Relaxed structures from a DFT study of a Si dangling bond (backed by two Ge and one O) near the interface of HfO2/SiO2 on Si0.75Ge0.25(001) strained to Si

They can include metastable forms and reference structures, such as a clean host or a free molecule. Learned potentials proposed many of the starting structures, and made any amorphous part.

A reaction's end (FGe22H5Hf33O130Si100), relaxed in r2SCAN:
291
Lattice="10.8885 0 0 0 10.8885 0 1.0626 -0.3853 38.1647" pbc="T T T"
O 2.842 2.76 0.071
O 8.321 8.13 0.134
Si 4.048 3.857 0.218
Si 9.479 9.273 0.208
Si 1.597 1.736 0.307
Si 2.023 7.072 0.298
Si 4.107 9.385 0.292
Si 7.21 6.979 0.415
Si 7.508 1.8 0.489
Si 9.151 3.565 0.49
Ge 2.838 0.05 1.529
Si 0.259 8.144 1.499
Si 8.515 0.048 1.642
Si 5.68 2.771 1.606
Si 3.078 5.503 1.638
Ge 8.313 5.383 1.737
Ge 5.594 8.164 1.657
Ge 0.078 2.74 1.76
Si 4.298 1.37 2.934
Ge 1.562 4.204 2.992
Si 9.821 6.787 2.959
Si 1.533 9.523 2.97
Ge 7.027 9.607 2.979
Si 6.921 4.085 3.135
Si 4.341 6.79 3.125
Si 9.773 1.288 3.177
Si 5.617 0.038 4.375
Ge 2.939 2.731 4.355
Si 8.35 2.707 4.428
Si 0.209 5.501 4.433
Si 2.916 8.192 4.372
Ge 8.415 8.154 4.351
Si 5.658 5.459 4.523
Si 0.266 10.838 4.471
Si 1.595 1.363 5.803
Si 6.981 1.361 5.756
Si 4.263 4.093 5.79
Si 9.739 4.09 5.779
Si 1.571 6.846 5.758
Si 7.05 6.824 5.824
Si 4.291 9.542 5.769
Si 9.751 9.513 5.778
Ge 8.361 -0.004 7.138
Ge 5.617 2.707 7.15
Si 2.97 0.036 7.166
Si 0.214 2.726 7.159
Ge 2.911 5.474 7.163
Si 8.415 5.465 7.173
Ge 11.075 8.139 7.174
Si 5.663 8.188 7.166
Si 9.741 1.364 8.527
Ge 7.003 4.113 8.543
Si 4.321 6.813 8.546
Ge 1.574 9.56 8.544
Si 4.297 1.362 8.59
Si 1.547 4.098 8.55
Si 9.728 6.791 8.603
Si 7.013 9.528 8.563
Si 5.694 0.019 9.937
Si 11.04 -0.005 9.913
Si 2.951 2.785 9.904
Si 5.636 5.461 9.947
Si 8.364 8.176 9.946
Ge 8.362 2.692 9.951
Si 11.099 5.439 9.953
Ge 2.966 8.168 9.958
Si 1.555 1.388 11.137
Si 9.704 4.105 11.289
Si 1.564 6.798 11.33
Si 6.987 6.821 11.293
Si 4.375 9.553 11.292
Si 7.004 1.335 11.4
Si 4.312 4.105 11.361
Si 9.698 9.536 11.356
Ge 2.96 0.098 12.514
Ge 11.058 2.65 12.551
Si 2.978 5.524 12.708
Ge 8.335 5.466 12.699
Si 11.098 8.171 12.685
Si 8.338 -0.033 12.803
Si 5.662 2.722 12.766
Ge 5.683 8.181 12.754
Ge 1.563 4.063 13.892
Si 1.646 9.586 13.882
Si 4.288 1.321 14.083
Si 9.768 1.31 14.072
Si 9.745 6.84 14.084
Si 6.984 4.093 14.167
Si 4.236 6.901 14.192
Ge 7.033 9.514 14.355
Si 2.64 2.493 15.238
Si 10.919 5.202 15.24
Si 0.545 0.167 15.306
Si 8.711 2.959 15.328
Si 3.256 8.759 15.362
Si 5.051 10.405 15.408
Si 5.839 5.748 15.454
Si 8.252 7.824 15.632
O 1.57 1.364 15.751
O 9.817 4.092 15.809
O 7.064 6.739 15.895
H 0.798 5.812 16.346
O 3.065 3.295 16.585
O 8.172 2.186 16.667
O 11.183 10.235 16.712
H 5.287 -0.053 16.817
O 2.47 8.639 16.833
O 5.112 5.401 16.874
O 8.896 8.068 17.129
Si 1.27 9.353 17.686
Si 2.591 3.372 18.129
O 6.471 3.543 18.056
Si 7.856 2.709 18.165
O 1.066 3.966 18.24
O 10.028 5.9 18.168
Si 5.311 4.646 18.28
Si 9.783 7.489 18.368
O 11.215 8.24 18.389
O 9.223 3.457 18.661
O 2.681 1.894 18.752
O 3.823 4.213 18.8
Si 10.5 4.479 18.814
O 1.954 10.257 18.843
O 7.448 1.491 19.123
O 5.944 5.573 19.452
Si 2.058 0.749 19.688
O 9 7.732 19.798
O 11.444 1.27 20.051
O 6.659 10.067 20.145
Si 7.524 0.542 20.414
O 10.725 4.726 20.386
O 9.119 0.25 20.608
O 2.917 0.562 21.04
Si 6.38 5.184 20.965
Si 10.383 1.027 21.219
O 7.825 4.527 21.24
Si 9.191 7.986 21.391
Hf 5.991 8.794 21.474
O 5.277 4.152 21.596
O 6.376 6.655 21.672
O 7.064 1.212 21.803
O 3.244 5.752 21.826
O 10.359 8.95 21.753
Hf 9.711 4.459 21.991
O 4.14 8.225 22.047
O 10.023 2.412 22.063
O 9.317 6.575 22.245
O 7.849 8.566 22.218
O 2.844 3.135 22.326
O 1.541 7.69 22.316
Si 3.881 4.358 22.352
O 11.041 0.277 22.499
Si 3.005 7.178 22.534
O 5.385 10.272 22.737
Hf 3.138 1.027 22.948
O 11.285 4.809 23.308
Hf 0.686 9.229 23.289
Hf 7.574 6.63 23.494
O 2.578 9.949 23.454
Hf 6.571 0.846 23.692
O 4.894 1.951 23.743
O 1.584 1.809 23.897
O 3.833 4.592 24.011
O 6.462 5.002 23.981
Hf 10.428 1.535 24.119
O 8.852 4.859 24.113
O 8.401 1.976 24.166
O 3.339 7.2 24.209
O 5.872 7.609 24.202
Hf 1.838 3.823 24.335
Hf 4.432 9.188 24.288
O 11.454 7.824 24.825
Hf 10.422 6.028 24.894
O 8.722 7.448 24.947
O 10.628 10.597 24.895
O 6.214 10.143 25.05
Hf 5.031 5.917 25.145
O 3.709 0.33 25.22
Hf 7.496 3.601 25.174
O 10.991 3.068 25.419
O 1.372 5.475 25.629
O 6.574 1.666 25.704
Hf 4.533 2.193 25.878
O 2.709 3.006 26.061
O 5.58 4.005 26.091
Hf 2.149 7.311 26.172
O 3.709 8.766 26.192
O 6.691 6.268 26.484
O 3.752 6.016 26.67
O 8.597 9.764 26.682
O 9.78 5.99 26.769
Hf 6.815 -0.245 26.912
Hf 8.292 7.581 26.942
Hf 10.516 10.416 26.95
O 1.449 0.77 27.009
O 1.274 9.114 27.031
O 7.987 3.753 27.067
Hf 3.014 10.468 27.065
O 9.915 1.448 27.193
Hf 0.931 2.71 27.318
O 4.686 0.886 27.511
O 6.486 8.815 27.713
Hf 6.502 4.913 28.052
O 1.937 6.898 28.233
O 9.965 7.938 28.181
O 7.259 1.129 28.35
O 10.381 3.91 28.361
Hf 8.87 2.491 28.539
O 2.231 3.788 28.48
O 4.896 3.67 28.616
Hf 3.372 5.466 28.654
O 8.013 6.169 28.708
Hf 9.945 5.849 28.912
O 5.214 6.391 29.009
O 2.765 9.714 29.03
O 10.612 10.328 29.031
Hf 0.824 8.504 29.138
Hf 5.592 1.878 29.36
O 0.91 1.864 29.499
Hf 5.758 8.332 29.54
O 7.289 3.464 29.563
O 5.401 10.482 29.822
O 3.718 1.505 30.04
O 11.059 6.928 30.274
O 9.268 1.877 30.434
Hf 2.342 2.961 30.357
O 2.896 5.107 30.543
O 7.373 8.203 30.52
Hf 10.889 0.483 30.742
Hf 3.593 10.374 30.678
O 9.522 4.664 30.894
O 0.899 9.351 31.045
O 4.399 8.468 31.054
O 5.837 2.494 31.393
Hf 7.914 3.237 31.556
O 1.94 0.847 31.74
O 1.038 3.681 31.809
Si 10.56 4.498 32.113
Si 7.696 8.399 32.091
O 3.487 3.37 32.228
O 7.049 4.921 32.233
Hf 11.144 7.862 32.299
O 9.868 0.079 32.428
O 2.383 7.201 32.411
O 9.154 7.831 32.36
O 7.448 9.944 32.466
Hf 2.496 5.17 32.614
Si 4.816 2.582 32.668
O 7.795 1.696 32.783
O 11.223 5.806 32.78
O 3.168 9.82 32.837
O 6.48 7.583 32.9
O 4.243 1.094 33.019
Si 8.396 0.237 33.077
Si 2.726 0.463 33.147
O 4.703 5.946 33.115
Hf 4.046 7.95 33.072
O 9.735 3.586 33.211
Si 6.356 5.933 33.249
O 5.427 3.3 33.998
O 11.183 8.706 34.094
O 1.858 0.816 34.42
O 2.431 5.2 34.577
O 8.26 0.054 34.699
O 7.159 5.84 34.664
Si 9.961 3.434 34.876
O 3.364 7.633 34.993
O 11.493 2.907 35.212
O 8.775 2.497 35.411
O 9.612 4.913 35.413
O 9.23 7.47 35.397
O 3.47 2.53 35.466
Si 5.099 2.774 35.527
Si 10.729 8.131 35.525
Si 1.934 1.961 35.573
Si 8.464 6.058 35.62
Si 2.402 6.434 35.609
H 3.563 9.054 35.649
Si 7.796 1.226 35.711
O 6.188 1.555 35.663
F 3.821 9.979 35.757
O 11.784 6.957 35.89
O 5.431 3.778 36.774
O 10.801 9.205 36.772
O 1.83 1.277 37.037
O 2.834 5.87 37.071
O 7.857 5.979 37.123
O 8.127 0.758 37.212
H 10.703 3.624 37.337
H 5.903 9.559 37.299
O 4.057 7.904 37.948

A reaction's end (FGe22H5Hf33O130Si100), relaxed in r2SCAN:
291
Lattice="10.8885 0 0 0 10.8885 0 1.0626 -0.3853 38.1647" pbc="T T T"
O 2.828 2.756 0.088
O 8.296 8.138 0.131
Si 4.036 3.851 0.225
Si 9.467 9.267 0.204
Si 1.577 1.743 0.338
Si 1.973 7.046 0.304
Si 4.048 9.378 0.277
Si 7.187 6.986 0.406
Si 7.501 1.81 0.523
Si 9.134 3.579 0.509
Ge 2.811 0.048 1.544
Si 0.229 8.136 1.512
Si 8.51 0.046 1.649
Si 5.662 2.773 1.623
Si 3.059 5.499 1.641
Ge 5.571 8.184 1.636
Ge 8.284 5.396 1.743
Ge 0.059 2.754 1.779
Si 4.278 1.368 2.944
Ge 1.55 4.209 3.007
Si 9.792 6.791 2.972
Si 1.505 9.52 2.98
Ge 7.007 9.612 2.977
Si 6.9 4.094 3.145
Si 4.322 6.804 3.113
Si 9.757 1.292 3.187
Si 5.601 0.04 4.38
Ge 2.921 2.732 4.366
Si 8.333 2.714 4.435
Si 0.19 5.506 4.441
Si 2.899 8.197 4.375
Ge 8.388 8.16 4.358
Si 0.248 -0.046 4.481
Si 5.636 5.474 4.523
Si 1.578 1.367 5.814
Si 6.963 1.367 5.761
Si 4.245 4.104 5.793
Si 9.723 4.095 5.786
Si 7.028 6.83 5.833
Si 1.554 6.853 5.763
Si 4.273 9.546 5.774
Si 9.728 9.519 5.784
Ge 8.343 0.004 7.145
Si 2.956 0.041 7.173
Ge 5.6 2.718 7.153
Si 11.086 2.732 7.167
Ge 2.893 5.48 7.168
Si 8.398 5.472 7.178
Ge 11.057 8.147 7.178
Si 5.645 8.195 7.174
Si 9.724 1.37 8.534
Ge 6.988 4.12 8.548
Ge 1.558 9.566 8.55
Si 4.282 1.37 8.594
Si 1.531 4.104 8.556
Si 4.304 6.819 8.552
Si 9.712 6.798 8.607
Si 6.996 9.536 8.57
Si 5.679 0.028 9.942
Si 11.025 0.002 9.918
Si 2.937 2.792 9.908
Ge 8.347 2.7 9.957
Si 11.084 5.447 9.958
Si 5.621 5.468 9.952
Ge 2.951 8.174 9.963
Si 8.349 8.183 9.951
Si 1.542 1.395 11.141
Si 9.69 4.112 11.294
Si 1.55 6.805 11.335
Si 6.973 6.829 11.297
Si 4.361 9.56 11.297
Si 6.99 1.342 11.405
Si 4.298 4.112 11.365
Si 9.684 9.543 11.36
Ge 2.946 0.105 12.517
Ge 11.045 2.657 12.555
Si 2.965 5.532 12.712
Ge 8.322 5.473 12.703
Si 11.085 8.179 12.69
Si 8.325 -0.025 12.808
Si 5.649 2.729 12.771
Ge 5.67 8.189 12.759
Ge 1.552 4.069 13.895
Si 1.634 9.594 13.886
Si 4.276 1.328 14.086
Si 9.758 1.316 14.076
Si 9.733 6.847 14.087
Si 6.972 4.099 14.171
Si 4.225 6.907 14.197
Ge 7.023 9.521 14.361
Si 2.63 2.5 15.241
Si 10.909 5.209 15.242
Si 0.535 0.174 15.312
Si 8.701 2.966 15.33
Si 3.245 8.764 15.364
Si 5.041 10.414 15.412
Si 5.828 5.754 15.46
Si 8.243 7.829 15.636
O 1.558 1.373 15.756
O 9.806 4.099 15.81
O 7.052 6.747 15.897
H 0.789 5.819 16.348
O 3.062 3.303 16.585
O 8.166 2.19 16.667
O 11.175 10.241 16.718
H 5.279 -0.042 16.82
O 2.459 8.64 16.833
O 5.107 5.407 16.882
O 8.889 8.067 17.133
Si 1.262 9.356 17.69
Si 2.591 3.373 18.13
O 6.472 3.549 18.059
Si 7.855 2.712 18.167
O 1.065 3.966 18.243
O 10.028 5.899 18.169
Si 5.309 4.649 18.287
Si 9.777 7.488 18.371
O 11.207 8.244 18.392
O 2.687 1.892 18.745
O 9.224 3.457 18.662
O 3.823 4.213 18.804
Si 10.5 4.48 18.817
O 1.952 10.258 18.844
O 7.446 1.492 19.121
O 5.942 5.574 19.459
Si 2.064 0.751 19.686
O 8.993 7.725 19.8
O 0.564 1.28 20.049
O 6.671 10.062 20.138
Si 7.534 0.539 20.409
O 10.725 4.726 20.389
O 9.13 0.251 20.595
O 2.925 0.562 21.036
Si 6.385 5.181 20.971
Si 10.39 1.027 21.214
O 7.829 4.523 21.239
Si 9.192 7.981 21.393
Hf 6.001 8.791 21.468
O 5.285 4.146 21.602
O 6.383 6.651 21.679
O 10.364 8.944 21.743
O 7.077 1.206 21.8
O 3.253 5.744 21.825
Hf 9.713 4.456 21.995
O 4.152 8.219 22.049
O 10.028 2.408 22.063
O 9.319 6.572 22.249
O 7.854 8.565 22.222
O 2.846 3.131 22.328
O 1.552 7.687 22.302
Si 3.887 4.351 22.356
O 11.049 0.273 22.491
Si 3.014 7.171 22.529
O 5.395 10.268 22.727
Hf 3.141 1.022 22.947
O 11.287 4.806 23.31
Hf 0.691 9.22 23.279
O 2.581 9.942 23.447
Hf 7.579 6.627 23.502
Hf 6.577 0.845 23.687
O 4.899 1.95 23.732
O 1.586 1.803 23.898
O 3.839 4.584 24.015
O 6.47 4.996 23.991
Hf 10.429 1.534 24.113
O 8.856 4.853 24.117
O 8.404 1.978 24.166
O 3.345 7.189 24.203
O 5.879 7.601 24.214
Hf 1.839 3.818 24.337
Hf 4.44 9.181 24.277
O 11.455 7.811 24.811
Hf 10.423 6.017 24.905
O 10.617 10.588 24.878
O 8.722 7.437 24.962
O 6.224 10.14 25.039
O 3.719 0.327 25.203
Hf 7.497 3.598 25.184
Hf 5.038 5.909 25.153
O 10.992 3.064 25.419
O 1.375 5.467 25.631
O 6.575 1.665 25.701
Hf 4.535 2.194 25.866
O 2.71 3 26.062
O 5.58 3.998 26.101
Hf 2.159 7.305 26.159
O 3.71 8.765 26.172
O 6.694 6.261 26.509
O 3.764 6.014 26.672
O 8.593 9.742 26.695
O 9.773 5.975 26.78
Hf 6.815 -0.254 26.906
Hf 10.516 10.409 26.927
O 1.446 0.762 26.995
Hf 8.294 7.568 26.958
O 1.275 9.109 27.007
Hf 3.019 10.464 27.05
O 7.98 3.752 27.082
O 9.904 1.438 27.177
Hf 0.938 2.705 27.323
O 4.673 0.895 27.504
O 6.438 8.833 27.719
Hf 6.505 4.919 28.087
O 1.953 6.896 28.209
O 9.973 7.92 28.185
O 7.247 1.119 28.351
O 10.375 3.899 28.369
Hf 8.86 2.482 28.52
O 2.228 3.798 28.479
O 4.896 3.689 28.653
Hf 3.39 5.47 28.663
O 8.022 6.168 28.749
Hf 9.963 5.843 28.928
O 5.229 6.42 29.04
O 2.811 9.674 28.995
O 10.62 10.317 29.003
Hf 0.848 8.49 29.105
Hf 5.566 1.846 29.367
O 0.911 1.86 29.47
O 7.295 3.446 29.579
Hf 5.761 8.382 29.577
O 5.376 10.51 29.835
O 3.685 1.495 30.051
O 11.119 6.92 30.258
O 9.275 1.845 30.423
Hf 2.334 2.978 30.364
O 7.489 8.449 30.417
O 2.886 5.123 30.536
Hf 10.888 0.481 30.689
Hf 3.542 10.347 30.694
O 9.52 4.658 30.918
O 0.985 9.381 30.984
O 4.452 8.53 31.129
O 5.855 2.398 31.404
Hf 7.934 3.179 31.547
O 1.857 0.919 31.749
O 1.051 3.701 31.814
Si 7.831 8.291 31.972
Si 10.576 4.516 32.13
O 3.53 3.402 32.194
O 9.298 7.837 32.235
O 7.009 4.769 32.273
Hf 11.307 7.892 32.293
O 9.844 -0.051 32.374
O 2.414 7.226 32.429
Hf 2.538 5.222 32.62
Si 4.804 2.546 32.653
O 6.665 7.407 32.66
O 7.454 9.799 32.686
O 7.819 1.616 32.785
O 11.24 5.827 32.785
O 2.983 9.815 32.811
O 4.172 1.073 32.99
Si 8.476 0.215 33.143
Si 2.642 0.468 33.13
O 9.755 3.576 33.222
Si 6.373 5.879 33.219
O 4.731 6.007 33.156
Hf 4.09 8.052 33.256
H 6.581 9.699 33.289
O 5.412 3.242 33.999
F 5.45 9.421 33.953
O 11.18 8.714 34.096
O 1.846 0.793 34.461
O 2.413 5.151 34.585
O 7.159 5.843 34.647
O 8.321 0.053 34.753
Si 9.959 3.444 34.888
O 3.317 7.587 35.023
O 11.479 2.895 35.244
O 8.76 2.511 35.415
O 9.604 4.921 35.419
O 9.208 7.482 35.376
O 3.466 2.496 35.489
Si 5.092 2.745 35.532
Si 10.722 8.116 35.515
Si 1.921 1.954 35.597
Si 8.454 6.066 35.611
Si 2.367 6.396 35.613
Si 7.802 1.236 35.743
O 6.189 1.522 35.669
O 11.737 6.911 35.875
O 5.431 3.748 36.778
O 10.802 9.186 36.77
O 1.826 1.258 37.058
O 2.774 5.834 37.089
O 7.842 5.987 37.113
O 8.126 0.773 37.241
H 5.761 9.566 37.236
H 10.682 3.624 37.35
O 4.003 7.884 37.974

A reaction's end (FGe22H5Hf33O130Si100), relaxed in r2SCAN:
291
Lattice="10.8885 0 0 0 10.8885 0 1.0626 -0.3853 38.1647" pbc="T T T"
H 5.783 0.048 0.138
O 2.851 2.746 0.082
O 8.271 8.163 0.127
Si 4.043 3.858 0.231
Si 9.458 9.275 0.21
Si 1.581 1.755 0.324
Si 1.897 6.97 0.327
Si 3.963 9.307 0.258
Si 7.199 6.976 0.396
Si 7.558 1.867 0.491
Si 9.178 3.623 0.496
H 5.638 0.047 0.868
Ge 2.793 0.041 1.519
Si 0.19 8.113 1.527
Si 8.511 0.069 1.641
Si 5.689 2.79 1.609
Ge 5.547 8.149 1.6
Si 3.039 5.471 1.661
Ge 0.069 2.755 1.779
Ge 8.294 5.407 1.754
Si 4.279 1.371 2.919
Ge 6.993 9.6 2.945
Ge 1.544 4.192 3.031
Si 9.776 6.791 3.002
Si 1.497 9.509 2.966
Si 6.904 4.1 3.145
Si 4.309 6.794 3.108
Si 9.76 1.293 3.185
Si 5.595 0.034 4.359
Ge 2.925 2.716 4.368
Si 8.334 2.714 4.432
Si 2.893 8.195 4.369
Ge 8.367 8.165 4.362
Si 0.185 5.501 4.453
Si 5.631 5.474 4.52
Si 0.247 10.836 4.474
Si 6.958 1.361 5.747
Si 1.576 1.355 5.813
Si 4.245 4.098 5.789
Si 9.717 4.091 5.793
Si 7.016 6.83 5.836
Si 1.552 6.852 5.763
Si 4.269 9.546 5.765
Si 9.721 9.52 5.779
Ge 8.338 0.004 7.141
Ge 5.599 2.711 7.147
Si 2.953 0.033 7.173
Si 11.084 2.726 7.166
Ge 2.891 5.476 7.166
Si 8.39 5.471 7.178
Ge 11.05 8.146 7.174
Si 5.635 8.195 7.173
Si 9.72 1.367 8.532
Ge 6.983 4.114 8.546
Ge 1.553 9.562 8.548
Si 4.279 1.367 8.591
Si 1.528 4.101 8.554
Si 4.298 6.816 8.552
Si 9.707 6.796 8.605
Si 6.992 9.534 8.567
Si 5.676 0.026 9.94
Si 11.021 -0.002 9.916
Si 2.933 2.789 9.907
Si 8.344 8.181 9.949
Ge 8.343 2.697 9.957
Si 11.079 5.443 9.955
Si 5.616 5.464 9.95
Ge 2.944 8.169 9.963
Si 1.537 1.392 11.139
Si 9.687 4.109 11.293
Si 1.545 6.801 11.335
Si 6.969 6.825 11.295
Si 4.356 9.557 11.294
Si 6.986 1.339 11.404
Si 4.294 4.109 11.364
Si 9.68 9.54 11.359
Ge 2.942 0.102 12.516
Ge 11.041 2.655 12.555
Si 2.961 5.528 12.712
Ge 8.318 5.47 12.703
Si 11.08 8.176 12.69
Si 8.321 -0.028 12.807
Si 5.645 2.727 12.77
Ge 5.666 8.186 12.756
Ge 1.548 4.066 13.896
Si 1.63 9.59 13.885
Si 4.272 1.325 14.084
Si 9.754 1.313 14.076
Si 9.728 6.843 14.088
Si 6.968 4.096 14.172
Si 4.221 6.904 14.195
Ge 7.019 9.517 14.359
Si 2.627 2.496 15.242
Si 10.904 5.206 15.243
Si 0.531 0.17 15.311
Si 8.696 2.961 15.332
Si 3.242 8.762 15.363
Si 5.038 10.411 15.41
Si 5.824 5.751 15.459
Si 8.239 7.826 15.637
O 1.554 1.369 15.754
O 9.801 4.096 15.81
O 7.048 6.743 15.897
H 0.784 5.816 16.348
O 3.059 3.296 16.586
O 8.163 2.185 16.67
O 11.172 10.238 16.717
H 5.275 -0.043 16.817
O 2.458 8.641 16.833
O 5.1 5.403 16.879
O 8.886 8.065 17.132
Si 1.26 9.355 17.69
Si 2.587 3.37 18.131
O 6.467 3.547 18.055
Si 7.85 2.709 18.17
O 1.061 3.964 18.239
O 10.022 5.898 18.169
Si 5.305 4.647 18.285
Si 9.775 7.487 18.371
O 11.206 8.24 18.389
O 9.22 3.455 18.662
O 2.678 1.891 18.75
O 3.819 4.211 18.804
Si 10.496 4.478 18.816
O 1.948 10.256 18.845
O 7.439 1.494 19.129
O 5.941 5.574 19.454
Si 2.058 0.747 19.691
O 8.993 7.729 19.8
O 0.558 1.271 20.055
O 6.659 10.065 20.147
Si 7.524 0.541 20.418
O 10.725 4.725 20.386
O 9.12 0.251 20.602
O 2.921 0.56 21.04
Si 6.385 5.184 20.966
Si 10.382 1.026 21.22
O 7.829 4.525 21.235
Si 9.193 7.984 21.393
Hf 5.995 8.793 21.479
O 5.283 4.15 21.595
O 6.383 6.655 21.672
O 10.366 8.946 21.746
O 7.069 1.206 21.81
O 3.248 5.748 21.824
Hf 9.713 4.455 21.993
O 4.143 8.222 22.04
O 10.024 2.41 22.065
O 9.32 6.573 22.245
O 7.854 8.566 22.222
O 2.852 3.131 22.326
O 1.545 7.687 22.313
Si 3.887 4.356 22.351
O 11.035 0.271 22.5
Si 3.01 7.176 22.53
O 5.386 10.271 22.741
Hf 3.147 1.023 22.949
O 11.29 4.804 23.306
Hf 0.69 9.225 23.287
Hf 7.579 6.63 23.497
O 2.581 9.945 23.452
Hf 6.576 0.84 23.7
O 4.901 1.949 23.747
O 1.589 1.803 23.893
O 3.838 4.591 24.009
O 6.467 4.999 23.978
Hf 10.432 1.53 24.122
O 8.857 4.855 24.112
O 8.406 1.972 24.169
O 3.344 7.199 24.206
O 5.876 7.608 24.2
Hf 1.844 3.818 24.332
Hf 4.435 9.185 24.29
O 11.46 7.82 24.822
Hf 10.428 6.024 24.893
O 8.728 7.445 24.949
O 10.635 10.591 24.897
Hf 5.037 5.914 25.143
O 6.218 10.137 25.055
O 3.715 0.325 25.22
Hf 7.5 3.597 25.172
O 10.999 3.062 25.419
O 1.378 5.471 25.625
O 6.579 1.662 25.708
Hf 4.541 2.188 25.883
O 2.716 3.001 26.058
O 5.585 4.002 26.09
Hf 2.154 7.307 26.169
O 3.715 8.761 26.192
O 6.698 6.263 26.481
O 3.758 6.014 26.666
O 8.6 9.761 26.683
O 9.789 5.986 26.767
Hf 6.815 -0.257 26.922
Hf 8.296 7.578 26.944
O 1.456 0.763 27.01
O 1.282 9.109 27.029
Hf 10.52 10.407 26.95
O 7.995 3.749 27.063
Hf 3.02 10.462 27.067
O 9.925 1.441 27.192
Hf 0.941 2.704 27.317
O 4.692 0.877 27.514
O 6.495 8.804 27.724
Hf 6.509 4.907 28.051
O 1.941 6.891 28.229
O 9.975 7.939 28.176
O 7.268 1.121 28.353
O 10.392 3.904 28.355
Hf 8.878 2.487 28.532
O 2.244 3.783 28.476
O 4.906 3.656 28.614
Hf 3.38 5.465 28.649
O 8.024 6.164 28.705
Hf 9.958 5.847 28.907
O 5.225 6.379 29.007
O 2.777 9.704 29.029
O 10.623 10.325 29.035
Hf 0.836 8.503 29.137
Hf 5.6 1.869 29.365
O 0.934 1.857 29.503
O 7.3 3.46 29.56
Hf 5.767 8.317 29.559
O 5.41 10.469 29.823
O 3.733 1.492 30.058
O 11.069 6.932 30.272
O 9.287 1.878 30.427
Hf 2.367 2.96 30.354
O 2.913 5.107 30.537
O 7.385 8.195 30.534
Hf 10.906 0.484 30.741
Hf 3.608 10.344 30.686
O 9.539 4.668 30.874
O 0.929 9.353 31.046
O 4.409 8.459 31.066
O 5.852 2.498 31.397
Hf 7.932 3.238 31.548
O 1.951 0.844 31.761
O 1.058 3.684 31.794
Si 10.582 4.505 32.088
Si 7.713 8.394 32.103
O 3.504 3.371 32.23
O 7.072 4.922 32.223
Hf 11.167 7.866 32.302
O 9.885 0.083 32.428
O 2.396 7.208 32.432
O 9.175 7.833 32.367
O 7.466 9.941 32.48
Hf 2.518 5.178 32.611
Si 4.834 2.59 32.673
O 7.809 1.696 32.773
O 11.238 5.809 32.765
O 6.501 7.581 32.918
O 3.209 9.825 32.874
O 4.263 1.106 33.042
Si 8.414 0.24 33.076
O 4.722 5.933 33.102
Hf 4.051 7.942 33.15
Si 2.749 0.466 33.151
O 9.756 3.588 33.183
Si 6.373 5.928 33.243
O 5.443 3.305 34.008
O 11.197 8.718 34.096
O 1.919 0.778 34.464
O 2.417 5.159 34.573
O 8.28 0.078 34.702
O 7.187 5.823 34.654
Si 9.983 3.449 34.845
O 3.405 7.555 34.998
O 11.5 2.885 35.196
O 8.767 2.549 35.367
O 9.662 4.932 35.384
O 9.245 7.476 35.399
O 3.487 2.531 35.483
Si 5.114 2.79 35.538
Si 10.75 8.132 35.524
Si 1.948 1.965 35.578
Si 8.493 6.055 35.602
Si 2.412 6.399 35.608
Si 7.824 1.265 35.698
O 6.207 1.57 35.688
O 11.801 6.956 35.88
O 5.43 3.791 36.79
O 10.816 9.197 36.781
O 1.834 1.286 37.045
F 5.581 9.394 36.992
O 2.775 5.787 37.08
O 7.893 5.945 37.108
O 8.225 0.841 37.193
H 10.744 3.684 37.346
O 3.89 7.844 38.03
